Relaxed structures from a DFT study of interstitial H at the antiphase boundary on (110) in GaSb (F-43m)

They can include metastable forms and reference structures, such as a clean host or a free molecule. Learned potentials proposed many of the starting structures, and made any amorphous part.

A guest at one site (Ga64HSb64, charge +1), relaxed in r2SCAN:
129
Lattice="8.6727 -6.1325 0 8.6727 6.1325 0 0 0 34.7231" pbc="T T T"
Ga 6.509 -3 1.038
Ga 10.84 -3 1.038
Sb 4.338 -1.474 1.043
Sb 8.675 -1.47 1.044
Sb 13.011 -1.474 1.043
Ga 6.505 3.128 1.043
Ga 10.844 3.128 1.043
Sb 8.675 4.656 1.025
Ga 8.674 -6.068 3.169
Sb 6.507 -4.538 3.207
Sb 10.842 -4.538 3.208
Ga 4.335 0.065 3.196
Ga 8.674 0.057 3.209
Ga 13.014 0.065 3.196
Sb 6.507 1.59 3.215
Sb 10.842 1.59 3.215
Ga 6.499 -2.964 5.339
Ga 10.849 -2.964 5.339
Sb 8.674 4.634 5.32
Sb 8.674 -1.451 5.395
Sb 4.335 -1.442 5.38
Sb 13.013 -1.442 5.38
Ga 6.48 3.134 5.368
Ga 10.868 3.134 5.368
Ga 8.674 -5.924 7.31
Sb 6.514 1.496 7.478
Sb 10.833 1.496 7.478
Sb 2.247 1.566 7.477
Sb 15.101 1.566 7.477
Ga 4.358 -0.076 7.662
Ga 8.674 -0.066 7.669
Ga 12.989 -0.076 7.662
H 8.674 5.367 8.666
Ga 4.358 -1.454 9.671
Ga 8.674 -1.464 9.664
Ga 12.989 -1.454 9.671
Sb 6.515 -3.026 9.854
Sb 10.833 -3.027 9.854
Sb 6.428 3.036 9.856
Sb 10.92 3.036 9.855
Ga 8.674 4.392 10.024
Sb 8.674 -0.079 11.938
Sb 4.335 -0.088 11.952
Sb 13.013 -0.088 11.952
Ga 6.499 1.433 11.993
Ga 10.849 1.433 11.993
Ga 2.196 1.468 11.964
Ga 15.152 1.468 11.964
Sb 8.674 6.101 12.013
Sb 6.507 -3.12 14.118
Sb 10.841 -3.12 14.118
Ga 4.335 -1.596 14.137
Ga 8.674 -1.587 14.124
Ga 13.014 -1.596 14.137
Sb 6.507 3.007 14.125
Sb 10.842 3.007 14.125
Ga 8.674 4.538 14.164
Sb 4.338 -0.056 16.29
Sb 8.674 -0.06 16.288
Sb 13.011 -0.056 16.29
Ga 2.171 1.475 16.29
Ga 6.508 1.47 16.295
Ga 10.84 1.47 16.295
Ga 15.177 1.475 16.29
Sb 8.674 6.079 16.308
Sb 6.505 -3.121 18.448
Sb 10.844 -3.121 18.448
Ga 4.338 -1.591 18.458
Ga 8.675 -1.593 18.457
Ga 13.011 -1.591 18.458
Sb 6.506 3.01 18.45
Sb 10.843 3.01 18.45
Ga 8.675 4.538 18.469
Sb 4.338 -0.051 20.616
Sb 8.675 -0.052 20.614
Sb 13.011 -0.051 20.616
Ga 2.171 1.479 20.616
Ga 6.506 1.478 20.618
Ga 10.843 1.478 20.618
Ga 15.179 1.479 20.616
Sb 8.675 6.082 20.621
Sb 6.507 -3.134 22.785
Sb 10.843 -3.134 22.785
Ga 4.338 -1.61 22.765
Ga 8.675 -1.61 22.764
Ga 13.012 -1.61 22.765
Sb 6.507 2.998 22.786
Sb 10.843 2.998 22.786
Ga 8.675 4.522 22.768
Sb 8.675 -6.097 24.863
Sb 4.339 0.035 24.862
Sb 8.675 0.035 24.862
Sb 13.012 0.035 24.862
Ga 6.507 -4.549 25.044
Ga 10.843 -4.549 25.044
Ga 6.507 1.583 25.045
Ga 10.843 1.583 25.045
Ga 6.507 -3.112 27.011
Ga 10.843 -3.112 27.011
Ga 6.507 3.02 27.012
Ga 10.843 3.02 27.012
Sb 4.339 -1.565 27.194
Sb 8.675 -1.565 27.194
Sb 13.012 -1.565 27.194
Sb 8.675 4.567 27.193
Ga 8.675 -6.051 29.288
Sb 6.507 -4.528 29.27
Sb 10.843 -4.528 29.27
Ga 4.338 0.081 29.291
Ga 8.675 0.08 29.291
Ga 13.012 0.081 29.291
Sb 6.507 1.604 29.271
Sb 10.843 1.604 29.271
Ga 6.507 -3.007 31.438
Ga 10.843 -3.007 31.438
Sb 4.338 -1.478 31.44
Sb 8.675 -1.478 31.441
Sb 13.012 -1.478 31.44
Ga 6.506 3.124 31.44
Ga 10.844 3.124 31.44
Sb 8.675 4.653 31.435
Ga 8.675 -6.068 33.587
Sb 6.506 -4.54 33.605
Sb 10.843 -4.54 33.605
Ga 4.338 0.061 33.598
Ga 8.675 0.063 33.599
Ga 13.012 0.061 33.598
Sb 6.506 1.591 33.608
Sb 10.844 1.591 33.608

A guest at one site (Ga64HSb64, charge +1), relaxed in r2SCAN:
129
Lattice="8.6727 -6.1325 0 8.6727 6.1325 0 0 0 34.7231" pbc="T T T"
Ga 6.413 -3.108 1.1
Ga 10.933 -3.108 1.101
Sb 4.329 -1.476 1.075
Sb 13.017 -1.476 1.075
Ga 6.519 3.124 1.088
Ga 10.828 3.124 1.088
Sb 8.674 4.662 1.073
Sb 8.673 -1.723 1.415
Ga 8.673 -6.106 3.264
Ga 4.351 0.012 3.277
Ga 12.996 0.012 3.277
Sb 2.185 1.541 3.29
Sb 15.161 1.541 3.29
Sb 6.489 1.586 3.254
Sb 10.858 1.586 3.254
Ga 8.673 0.1 3.363
Ga 6.501 -3.011 5.434
Ga 10.845 -3.011 5.434
Ga 6.505 3.133 5.422
Ga 10.841 3.133 5.422
Sb 8.673 4.657 5.441
Sb 4.342 -1.482 5.452
Sb 8.673 -1.485 5.48
Sb 13.005 -1.482 5.452
Sb 2.167 1.488 7.53
Sb 6.505 1.494 7.521
Sb 10.842 1.495 7.521
Sb 15.18 1.487 7.53
Ga 4.339 -0.055 7.711
Ga 13.007 -0.055 7.711
Ga 8.674 -0.05 7.734
Ga 8.674 6.07 7.71
Ga 4.338 -1.486 9.682
Ga 8.674 -1.489 9.695
Ga 13.009 -1.486 9.682
Ga 8.674 4.642 9.682
Sb 6.505 -3.035 9.858
Sb 10.842 -3.035 9.858
Sb 6.504 3.098 9.854
Sb 10.843 3.098 9.854
Sb 4.338 -0.066 11.933
Sb 8.674 -0.064 11.94
Sb 13.01 -0.066 11.933
Sb 8.674 6.066 11.932
Ga 2.169 1.457 11.962
Ga 6.505 1.458 11.959
Ga 10.843 1.458 11.959
Ga 15.179 1.457 11.962
Sb 6.506 -3.111 14.103
Sb 10.842 -3.111 14.103
Ga 4.338 -1.582 14.108
Ga 8.674 -1.582 14.112
Ga 13.01 -1.582 14.108
Sb 6.506 3.022 14.101
Sb 10.843 3.022 14.101
Ga 8.674 4.551 14.107
Sb 4.338 -0.044 16.268
Sb 8.674 -0.044 16.269
Sb 13.01 -0.044 16.268
Ga 2.17 1.484 16.267
Ga 6.506 1.485 16.265
Ga 10.843 1.485 16.265
Ga 15.179 1.484 16.267
Sb 8.674 6.088 16.267
Sb 6.506 -3.108 18.426
Sb 10.843 -3.108 18.426
Ga 4.338 -1.579 18.429
Ga 8.674 -1.58 18.428
Ga 13.01 -1.579 18.429
Sb 6.506 3.025 18.424
Sb 10.843 3.025 18.424
Ga 8.674 4.553 18.429
Sb 4.339 -0.037 20.59
Sb 8.674 -0.036 20.587
Sb 13.01 -0.037 20.59
Ga 2.17 1.492 20.589
Ga 6.506 1.493 20.586
Ga 10.843 1.493 20.586
Ga 15.179 1.492 20.589
Sb 8.674 6.096 20.591
Ga 4.339 -1.595 22.734
Ga 8.675 -1.598 22.728
Ga 13.01 -1.595 22.734
Ga 8.675 4.537 22.736
Sb 6.506 -3.12 22.762
Sb 10.843 -3.12 22.762
Sb 6.506 3.014 22.759
Sb 10.843 3.014 22.758
Sb 8.675 -6.082 24.838
Sb 4.34 0.049 24.836
Sb 13.01 0.049 24.836
Sb 8.675 0.053 24.824
Ga 6.505 -4.537 25.016
Ga 10.844 -4.537 25.016
Ga 6.506 1.599 25.011
Ga 10.843 1.599 25.011
Ga 6.503 -3.103 26.986
Ga 10.847 -3.104 26.986
Ga 6.509 3.036 26.979
Ga 10.84 3.036 26.979
Sb 8.675 -1.556 27.146
Sb 4.338 -1.551 27.17
Sb 13.012 -1.551 27.17
Sb 8.675 4.585 27.172
Ga 8.675 0.093 29.224
Sb 6.507 1.62 29.243
Sb 10.842 1.62 29.243
Ga 8.675 -6.047 29.274
Sb 6.508 -4.519 29.254
Sb 10.841 -4.519 29.254
Ga 4.342 0.096 29.259
Ga 13.008 0.096 29.259
Ga 6.481 -3.02 31.436
Ga 10.867 -3.02 31.436
Sb 4.343 -1.458 31.416
Sb 8.674 -1.51 31.356
Sb 13.006 -1.458 31.416
Ga 6.496 3.148 31.403
Ga 10.853 3.148 31.403
Sb 8.674 4.664 31.433
Ga 8.675 0.319 33.229
Ga 8.674 -6.093 33.613
Sb 6.51 -4.554 33.611
Sb 10.838 -4.554 33.611
Ga 4.327 0.029 33.603
Ga 13.021 0.029 33.603
Sb 6.446 1.643 33.601
Sb 10.903 1.644 33.601
H 8.674 -0.739 34.665

A guest at one site (Ga64HSb64, charge +1), relaxed in r2SCAN:
129
Lattice="8.6727 -6.1325 0 8.6727 6.1325 0 0 0 34.7231" pbc="T T T"
Ga 6.122 -3.3 1.071
Ga 10.948 -3.078 1.07
H 7.578 -2.269 1.076
Sb 13.051 -1.473 1.067
Sb 4.272 -1.446 1.067
Sb 9.014 -1.24 1.067
Ga 6.522 3.103 1.071
Ga 10.812 3.104 1.071
Sb 8.667 4.647 1.067
Ga 8.692 -6.108 3.244
Sb 10.845 -4.553 3.264
Ga 4.341 0.041 3.276
Ga 12.99 0.01 3.274
Ga 8.69 0.117 3.343
Sb 15.169 1.532 3.313
Sb 6.496 1.594 3.25
Sb 10.871 1.616 3.271
Ga 6.496 -2.978 5.431
Ga 10.844 -3.003 5.427
Sb 8.679 -1.473 5.447
Ga 6.507 3.14 5.418
Ga 10.846 3.157 5.437
Sb 8.672 4.673 5.436
Sb 4.337 -1.453 5.453
Sb 13.004 -1.477 5.453
Sb 2.166 1.499 7.525
Sb 6.509 1.508 7.52
Sb 10.841 1.505 7.521
Sb 15.18 1.505 7.521
Ga 4.343 -0.037 7.718
Ga 8.673 -0.046 7.711
Ga 13.01 -0.043 7.709
Ga 8.671 6.083 7.706
Ga 4.337 -1.477 9.682
Ga 8.673 -1.478 9.681
Ga 13.01 -1.476 9.679
Ga 8.672 4.654 9.68
Sb 6.505 -3.026 9.855
Sb 10.842 -3.024 9.854
Sb 6.505 3.108 9.855
Sb 10.841 3.108 9.854
Sb 4.337 -0.06 11.934
Sb 8.673 -0.059 11.933
Sb 13.009 -0.06 11.933
Sb 8.674 6.073 11.932
Ga 2.169 1.465 11.959
Ga 6.505 1.464 11.96
Ga 10.842 1.465 11.959
Ga 15.178 1.464 11.959
Sb 6.505 -3.107 14.103
Sb 10.841 -3.107 14.103
Ga 4.337 -1.578 14.109
Ga 8.673 -1.577 14.108
Ga 13.009 -1.577 14.108
Sb 6.505 3.025 14.103
Sb 10.841 3.025 14.103
Ga 8.673 4.555 14.107
Sb 4.337 -0.043 16.27
Sb 8.673 -0.044 16.27
Sb 13.009 -0.043 16.27
Ga 2.168 1.486 16.267
Ga 6.505 1.486 16.267
Ga 10.841 1.486 16.267
Ga 15.178 1.486 16.267
Sb 8.673 6.089 16.269
Sb 6.505 -3.11 18.429
Sb 10.841 -3.11 18.429
Ga 4.337 -1.581 18.432
Ga 8.673 -1.581 18.432
Ga 13.009 -1.581 18.432
Sb 6.505 3.023 18.429
Sb 10.841 3.023 18.429
Ga 8.673 4.552 18.432
Sb 4.337 -0.041 20.595
Sb 8.673 -0.041 20.595
Sb 13.009 -0.041 20.595
Ga 2.168 1.488 20.591
Ga 6.505 1.489 20.591
Ga 10.841 1.488 20.591
Ga 15.178 1.488 20.592
Sb 8.673 6.091 20.595
Ga 4.337 -1.603 22.739
Ga 8.673 -1.602 22.74
Ga 13.009 -1.602 22.739
Ga 8.673 4.53 22.74
Sb 6.505 -3.126 22.766
Sb 10.841 -3.126 22.765
Sb 6.505 3.007 22.766
Sb 10.841 3.006 22.765
Sb 8.674 -6.091 24.844
Sb 4.337 0.041 24.842
Sb 8.673 0.042 24.842
Sb 13.009 0.041 24.843
Ga 6.505 -4.545 25.019
Ga 10.842 -4.544 25.019
Ga 6.504 1.588 25.019
Ga 10.841 1.589 25.019
Ga 6.505 -3.111 26.99
Ga 10.842 -3.109 26.989
Ga 6.506 3.023 26.988
Ga 10.841 3.022 26.99
Sb 4.337 -1.562 27.174
Sb 8.673 -1.563 27.173
Sb 13.01 -1.561 27.176
Sb 8.673 4.57 27.175
Sb 10.838 -4.534 29.249
Ga 8.672 -6.059 29.275
Sb 6.507 -4.53 29.255
Ga 4.341 0.087 29.263
Ga 8.672 0.077 29.268
Ga 13.009 0.079 29.272
Sb 6.509 1.607 29.254
Sb 10.841 1.603 29.253
Ga 6.495 -3.002 31.416
Ga 10.843 -3.028 31.421
Sb 4.335 -1.473 31.417
Sb 8.678 -1.492 31.422
Sb 13.005 -1.498 31.417
Ga 6.507 3.113 31.429
Ga 10.845 3.129 31.412
Sb 8.672 4.652 31.434
Ga 8.688 0.118 33.516
Ga 8.691 -6.106 33.615
Sb 10.844 -4.552 33.6
Ga 4.341 0.043 33.582
Ga 12.99 0.012 33.584
Sb 15.169 1.535 33.552
Sb 6.495 1.594 33.615
Sb 10.87 1.616 33.595

A guest at one site (Ga64HSb64, charge +1), relaxed in r2SCAN:
129
Lattice="8.6727 -6.1325 0 8.6727 6.1325 0 0 0 34.7231" pbc="T T T"
Ga 10.843 -2.967 0.943
Ga 6.52 -3.051 1.031
Sb 4.354 -1.522 1.016
Ga 6.494 3.082 1.031
Ga 10.843 3.096 1.043
Sb 8.659 4.611 1.016
Sb 8.66 -1.479 1.052
Sb 13.027 -1.479 1.052
Sb 2.171 1.345 2.894
Sb 6.498 -4.543 3.231
Ga 4.43 -0.042 3.207
Ga 17.257 -0.041 3.208
Ga 8.689 0.056 3.219
Ga 12.997 0.056 3.219
Sb 6.515 1.59 3.231
Sb 10.843 1.595 3.234
H 10.844 -3.799 4.363
Ga 6.494 -3.012 5.409
Sb 4.334 -1.466 5.431
Sb 8.612 -1.403 5.44
Sb 13.074 -1.402 5.441
Ga 6.518 3.121 5.409
Ga 10.843 3.132 5.4
Sb 8.679 4.666 5.431
Ga 10.843 -2.724 5.792
Sb 6.504 1.528 7.535
Sb 10.843 1.518 7.518
Sb 15.182 1.528 7.535
Sb 2.17 1.485 7.593
Ga 4.365 -0.052 7.703
Ga 8.665 -0.017 7.732
Ga 13.021 -0.016 7.732
Ga 8.648 6.08 7.703
Ga 4.335 -1.47 9.686
Ga 8.674 -1.461 9.695
Ga 13.011 -1.461 9.695
Ga 8.676 4.663 9.686
Sb 6.509 -3.009 9.87
Sb 10.842 -3.008 9.899
Sb 6.503 3.123 9.87
Sb 10.842 3.113 9.857
Sb 4.339 -0.052 11.939
Sb 8.676 -0.047 11.947
Sb 13.009 -0.047 11.947
Sb 8.673 6.081 11.939
Ga 2.17 1.468 11.994
Ga 6.505 1.474 11.972
Ga 10.843 1.478 11.971
Ga 15.179 1.474 11.972
Sb 6.506 -3.1 14.114
Sb 10.842 -3.097 14.125
Ga 4.338 -1.57 14.117
Ga 8.673 -1.569 14.122
Ga 13.011 -1.569 14.122
Sb 6.505 3.032 14.114
Sb 10.842 3.035 14.113
Ga 8.673 4.562 14.117
Sb 4.338 -0.039 16.278
Sb 8.673 -0.037 16.281
Sb 13.01 -0.037 16.281
Ga 2.169 1.489 16.285
Ga 6.505 1.491 16.279
Ga 10.842 1.492 16.278
Ga 15.179 1.491 16.279
Sb 8.673 6.094 16.278
Sb 6.506 -3.106 18.438
Sb 10.842 -3.106 18.441
Ga 4.338 -1.578 18.441
Ga 8.674 -1.577 18.443
Ga 13.01 -1.577 18.443
Sb 6.505 3.026 18.438
Sb 10.842 3.026 18.438
Ga 8.673 4.554 18.441
Sb 4.337 -0.041 20.602
Sb 8.674 -0.04 20.604
Sb 13.01 -0.04 20.604
Ga 2.169 1.488 20.601
Ga 6.505 1.489 20.601
Ga 10.842 1.489 20.6
Ga 15.178 1.489 20.601
Sb 8.674 6.091 20.603
Ga 4.337 -1.605 22.747
Ga 8.674 -1.604 22.748
Ga 13.01 -1.604 22.749
Ga 8.674 4.527 22.747
Sb 6.506 -3.128 22.773
Sb 10.842 -3.127 22.771
Sb 6.505 3.004 22.773
Sb 10.842 3.004 22.773
Sb 8.674 -6.096 24.848
Sb 4.337 0.036 24.848
Sb 8.673 0.037 24.85
Sb 13.01 0.037 24.85
Ga 6.506 -4.549 25.026
Ga 10.842 -4.549 25.022
Ga 6.505 1.583 25.026
Ga 10.842 1.584 25.027
Ga 6.507 -3.117 26.995
Ga 10.842 -3.114 26.988
Ga 6.505 3.015 26.995
Ga 10.842 3.015 26.996
Sb 4.338 -1.571 27.177
Sb 8.674 -1.568 27.18
Sb 13.011 -1.569 27.18
Sb 8.674 4.562 27.177
Sb 10.843 -4.541 29.241
Ga 8.673 -6.063 29.274
Sb 6.507 -4.538 29.255
Ga 4.339 0.069 29.273
Ga 8.673 0.071 29.278
Ga 13.012 0.071 29.278
Sb 6.505 1.595 29.255
Sb 10.843 1.592 29.255
Ga 6.508 -3.024 31.424
Ga 10.843 -3.019 31.399
Sb 4.336 -1.498 31.422
Sb 8.674 -1.492 31.431
Sb 13.012 -1.491 31.431
Ga 6.505 3.109 31.424
Ga 10.843 3.102 31.425
Sb 8.677 4.634 31.422
Ga 8.671 -6.099 33.579
Sb 6.511 -4.566 33.589
Sb 10.843 -4.567 33.559
Ga 4.342 0.034 33.58
Ga 8.676 0.043 33.592
Ga 13.01 0.043 33.592
Sb 6.503 1.566 33.59
Sb 10.843 1.573 33.6

A guest at one site (Ga64HSb64, charge +1), relaxed in r2SCAN:
129
Lattice="8.6727 -6.1325 0 8.6727 6.1325 0 0 0 34.7231" pbc="T T T"
Ga 6.527 -3.055 1.032
Ga 10.829 -2.948 0.965
Sb 4.348 -1.533 0.993
Sb 8.647 -1.45 1.035
Ga 6.504 3.109 1.032
Sb 8.674 4.647 1.041
Sb 13.022 -1.472 1.056
Ga 10.826 3.092 1.063
Sb 6.467 -4.542 3.239
Sb 10.501 -4.307 3.24
Ga 4.721 -0.236 3.236
Ga 8.705 0.035 3.236
Ga 12.994 0.036 3.236
Ga 17.242 -0.015 3.236
H 3.269 0.802 3.242
Sb 6.572 1.618 3.239
Sb 10.849 1.58 3.239
Ga 6.527 -3.03 5.43
Sb 13.022 -1.452 5.427
Sb 8.647 -1.431 5.446
Ga 6.504 3.133 5.431
Ga 10.828 3.118 5.399
Sb 8.674 4.666 5.441
Ga 10.829 -2.924 5.5
Sb 4.349 -1.513 5.49
Sb 2.164 1.496 7.528
Sb 6.51 1.513 7.534
Sb 10.843 1.506 7.517
Sb 15.184 1.488 7.534
Ga 13.007 -0.052 7.706
Ga 4.348 -0.032 7.725
Ga 8.672 -0.036 7.724
Ga 8.674 6.073 7.715
Ga 4.335 -1.481 9.686
Ga 8.675 -1.479 9.686
Ga 13.007 -1.475 9.684
Ga 8.68 4.649 9.69
Sb 6.507 -3.027 9.857
Sb 10.843 -3.028 9.86
Sb 6.503 3.113 9.866
Sb 10.845 3.1 9.857
Sb 4.339 -0.061 11.938
Sb 8.675 -0.061 11.938
Sb 13.011 -0.061 11.937
Sb 8.675 6.073 11.937
Ga 2.171 1.462 11.967
Ga 6.507 1.464 11.967
Ga 10.843 1.462 11.967
Ga 15.179 1.464 11.964
Sb 6.506 -3.109 14.108
Sb 10.843 -3.108 14.108
Ga 4.338 -1.579 14.115
Ga 8.674 -1.578 14.115
Ga 13.011 -1.578 14.114
Sb 6.506 3.024 14.109
Sb 10.842 3.025 14.108
Ga 8.674 4.555 14.114
Sb 4.338 -0.044 16.275
Sb 8.674 -0.044 16.275
Sb 13.011 -0.044 16.274
Ga 2.17 1.485 16.274
Ga 6.506 1.485 16.275
Ga 10.842 1.485 16.274
Ga 15.179 1.485 16.274
Sb 8.674 6.088 16.275
Sb 6.506 -3.11 18.434
Sb 10.843 -3.111 18.434
Ga 4.338 -1.581 18.439
Ga 8.675 -1.581 18.439
Ga 13.011 -1.581 18.439
Sb 6.506 3.022 18.434
Sb 10.843 3.022 18.434
Ga 8.675 4.551 18.439
Sb 4.338 -0.042 20.6
Sb 8.674 -0.042 20.6
Sb 13.011 -0.042 20.6
Ga 2.17 1.488 20.598
Ga 6.506 1.488 20.598
Ga 10.843 1.488 20.598
Ga 15.179 1.488 20.598
Sb 8.675 6.091 20.6
Ga 4.338 -1.603 22.747
Ga 8.674 -1.603 22.746
Ga 13.011 -1.602 22.747
Ga 8.675 4.53 22.746
Sb 6.506 -3.126 22.771
Sb 10.843 -3.126 22.771
Sb 6.506 3.006 22.771
Sb 10.843 3.006 22.771
Sb 8.675 -6.091 24.848
Sb 4.338 0.041 24.848
Sb 8.675 0.041 24.848
Sb 13.011 0.041 24.848
Ga 6.506 -4.544 25.026
Ga 10.843 -4.544 25.026
Ga 6.506 1.588 25.025
Ga 10.843 1.589 25.026
Ga 6.507 -3.11 26.995
Ga 10.843 -3.109 26.995
Ga 6.507 3.022 26.995
Ga 10.842 3.023 26.996
Sb 4.338 -1.562 27.18
Sb 8.675 -1.561 27.18
Sb 13.011 -1.562 27.18
Sb 8.674 4.571 27.18
Ga 8.675 -6.052 29.277
Sb 6.506 -4.528 29.258
Sb 10.843 -4.529 29.256
Ga 4.339 0.079 29.276
Ga 8.675 0.079 29.277
Ga 13.01 0.081 29.276
Sb 6.507 1.604 29.256
Sb 10.843 1.604 29.258
Ga 6.507 -3.013 31.427
Ga 10.844 -3.014 31.424
Sb 4.338 -1.482 31.431
Sb 8.675 -1.483 31.43
Sb 13.007 -1.478 31.431
Ga 6.503 3.128 31.418
Ga 10.845 3.115 31.43
Sb 8.679 4.646 31.426
Ga 8.673 -6.092 33.587
Sb 6.512 -4.562 33.589
Sb 10.839 -4.557 33.594
Ga 13.01 0.048 33.595
Ga 4.349 0.066 33.582
Ga 8.67 0.066 33.577
Sb 6.508 1.596 33.589
Sb 10.844 1.586 33.605

A guest at one site (Ga64HSb64, charge +1), relaxed in r2SCAN:
129
Lattice="8.6727 -6.1325 0 8.6727 6.1325 0 0 0 34.7231" pbc="T T T"
Ga 6.494 -3 1.029
Ga 10.843 -3.026 1.034
Sb 4.334 -1.472 1.032
Sb 8.677 -1.492 1.032
Sb 13.003 -1.496 1.028
Ga 6.506 3.117 1.043
Ga 10.842 3.131 1.029
Sb 8.671 4.656 1.049
Ga 8.683 0.111 3.128
Ga 8.69 -6.103 3.231
Sb 10.846 -4.55 3.214
Ga 4.341 0.042 3.196
Ga 12.991 0.011 3.195
Sb 15.167 1.537 3.166
Sb 6.495 1.596 3.227
Sb 10.867 1.61 3.212
Ga 6.112 -3.277 5.398
Ga 10.955 -3.04 5.385
H 7.608 -2.313 5.424
Sb 4.276 -1.42 5.419
Sb 13.059 -1.449 5.412
Sb 9.007 -1.227 5.41
Ga 6.527 3.13 5.392
Ga 10.815 3.133 5.391
Sb 8.67 4.671 5.415
Sb 2.177 1.508 7.517
Sb 6.505 1.513 7.507
Sb 10.869 1.538 7.53
Sb 15.172 1.442 7.579
Ga 12.986 -0.088 7.713
Ga 4.345 -0.049 7.721
Ga 8.707 6.055 7.69
Ga 8.695 0.01 7.772
Ga 4.334 -1.469 9.697
Ga 8.682 -1.491 9.691
Ga 13.002 -1.496 9.696
Ga 8.675 4.659 9.688
Sb 6.499 -3.018 9.866
Sb 10.84 -3.043 9.864
Sb 6.509 3.103 9.852
Sb 10.847 3.115 9.877
Sb 4.342 -0.056 11.947
Sb 8.672 -0.063 11.939
Sb 13.012 -0.063 11.937
Sb 8.67 6.069 11.942
Ga 2.165 1.455 11.977
Ga 6.509 1.469 11.966
Ga 10.843 1.459 11.973
Ga 15.179 1.465 11.971
Sb 6.505 -3.109 14.114
Sb 10.842 -3.108 14.112
Ga 4.337 -1.579 14.121
Ga 8.673 -1.579 14.12
Ga 13.011 -1.578 14.118
Sb 6.506 3.023 14.112
Sb 10.841 3.023 14.113
Ga 8.672 4.552 14.122
Sb 4.337 -0.045 16.28
Sb 8.674 -0.045 16.279
Sb 13.01 -0.046 16.278
Ga 2.169 1.485 16.28
Ga 6.505 1.483 16.279
Ga 10.842 1.485 16.281
Ga 15.178 1.483 16.281
Sb 8.674 6.088 16.28
Sb 6.505 -3.111 18.439
Sb 10.842 -3.111 18.439
Ga 4.337 -1.582 18.446
Ga 8.673 -1.582 18.444
Ga 13.01 -1.582 18.444
Sb 6.505 3.021 18.438
Sb 10.842 3.021 18.439
Ga 8.674 4.55 18.445
Sb 4.337 -0.043 20.605
Sb 8.673 -0.043 20.605
Sb 13.01 -0.043 20.605
Ga 2.169 1.487 20.604
Ga 6.506 1.487 20.604
Ga 10.842 1.487 20.605
Ga 15.178 1.487 20.604
Sb 8.674 6.09 20.605
Sb 6.505 -3.127 22.776
Sb 10.842 -3.127 22.776
Ga 4.337 -1.603 22.753
Ga 8.673 -1.603 22.752
Ga 13.01 -1.603 22.752
Sb 6.505 3.005 22.776
Sb 10.842 3.005 22.776
Ga 8.674 4.529 22.753
Sb 8.673 -6.092 24.854
Sb 4.337 0.04 24.853
Sb 8.673 0.04 24.853
Sb 13.009 0.04 24.853
Ga 6.505 -4.545 25.033
Ga 10.841 -4.545 25.032
Ga 6.505 1.588 25.032
Ga 10.841 1.588 25.033
Ga 6.505 -3.11 27.002
Ga 10.841 -3.11 27.001
Ga 6.505 3.023 27.002
Ga 10.841 3.022 27.002
Sb 4.337 -1.562 27.185
Sb 8.673 -1.562 27.185
Sb 13.009 -1.562 27.185
Sb 8.673 4.57 27.186
Ga 8.674 -6.052 29.283
Sb 6.505 -4.529 29.262
Sb 10.842 -4.528 29.262
Ga 4.337 0.08 29.282
Ga 8.673 0.081 29.281
Ga 13.009 0.08 29.282
Sb 6.504 1.605 29.262
Sb 10.841 1.605 29.263
Ga 6.504 -3.012 31.431
Ga 10.841 -3.011 31.431
Sb 4.337 -1.482 31.433
Sb 8.673 -1.482 31.432
Sb 13.009 -1.481 31.433
Ga 6.505 3.122 31.431
Ga 10.84 3.121 31.433
Sb 8.672 4.651 31.435
Ga 8.671 -6.082 33.596
Sb 10.837 -4.551 33.597
Sb 6.506 -4.547 33.602
Ga 4.34 0.063 33.585
Ga 8.672 0.055 33.588
Ga 13.008 0.056 33.591
Sb 6.509 1.59 33.603
Sb 10.84 1.586 33.603
